Relaxed crystal structures

W2ReRh (Pmm2), no spin, relaxed in r2SCAN:
{"group": "Pmm2", "cell": {"a": 4.512, "b": 2.788, "c": 4.783}, "sites": [["W", "1a", 0, 0, 0.325], ["W", "1c", 0.5, 0, 0.6874], ["Rh", "1b", 0, 0.5, 0.8277], ["Re", "1d", 0.5, 0.5, 0.1921]]}

Lu2Rh6B (Fm-3m), relaxed in r2SCAN:
{"group": "Fm-3m", "cell": {"a": 8.091}, "sites": [["B", "4a", 0, 0, 0], ["Lu", "8c", 0.25, 0.25, 0.25], ["Rh", "24e", 0.2578, 0, 0]]}

MgTiRh6B (F-43m), no spin, relaxed in r2SCAN:
{"group": "F-43m", "cell": {"a": 7.86}, "sites": [["B", "4a", 0, 0, 0], ["Mg", "4c", 0.25, 0.25, 0.25], ["Ti", "4d", 0.75, 0.75, 0.75], ["Rh", "24f", 0.2588, 0, 0]]}

Hf2Ru2Rh4B (I4/mmm), relaxed in r2SCAN:
{"group": "I4/mmm", "cell": {"a": 5.617, "c": 8.073}, "sites": [["B", "2a", 0, 0, 0], ["Hf", "4d", 0, 0.5, 0.25], ["Ru", "4e", 0, 0, 0.2561], ["Rh", "8h", 0.2583, 0.2583, 0]]}

ScHfRh6Be (F-43m), relaxed in r2SCAN:
{"group": "F-43m", "cell": {"a": 8.021}, "sites": [["Be", "4a", 0, 0, 0], ["Sc", "4c", 0.25, 0.25, 0.25], ["Hf", "4d", 0.75, 0.75, 0.75], ["Rh", "24f", 0.2625, 0, 0]]}

Sc2Rh3Ir3B (R3m), relaxed in r2SCAN:
{"group": "R3m", "cell": {"a": 5.65, "c": 13.836}, "sites": [["B", "3a", 0, 0, 0], ["Sc", "3a", 0, 0, 0.2492], ["Sc", "3a", 0, 0, 0.7496], ["Ir", "9b", 0.1731, 0.8269, 0.0857], ["Rh", "9b", 0.8279, 0.1721, 0.9133]]}

Ce2Rh6B (Fm-3m), no spin, relaxed in r2SCAN:
{"group": "Fm-3m", "cell": {"a": 8.218}, "sites": [["B", "4a", 0, 0, 0], ["Ce", "8c", 0.25, 0.25, 0.25], ["Rh", "24e", 0.2562, 0, 0]]}

Sc2Rh3Ir3B (Fmm2), no spin, relaxed in r2SCAN:
{"group": "Fmm2", "cell": {"a": 7.983, "b": 7.996, "c": 7.987}, "sites": [["B", "4a", 0, 0, 0], ["Sc", "8b", 0.25, 0.25, 0.2493], ["Ir", "4a", 0, 0, 0.2591], ["Rh", "4a", 0, 0, 0.7409], ["Ir", "8d", 0.2585, 0, -0.001], ["Rh", "8c", 0, 0.259, -0.0006]]}

Y2Rh3Ir3B (R3m), relaxed in r2SCAN:
{"group": "R3m", "cell": {"a": 5.789, "c": 14.175}, "sites": [["B", "3a", 0, 0, 0], ["Y", "3a", 0, 0, 0.2479], ["Y", "3a", 0, 0, 0.7483], ["Ir", "9b", 0.173, 0.827, 0.0843], ["Rh", "9b", 0.8286, 0.1714, 0.9124]]}

ScZrRh6Be (F-43m), relaxed in r2SCAN:
{"group": "F-43m", "cell": {"a": 8.037}, "sites": [["Be", "4a", 0, 0, 0], ["Sc", "4c", 0.25, 0.25, 0.25], ["Zr", "4d", 0.75, 0.75, 0.75], ["Rh", "24f", 0.2627, 0, 0]]}
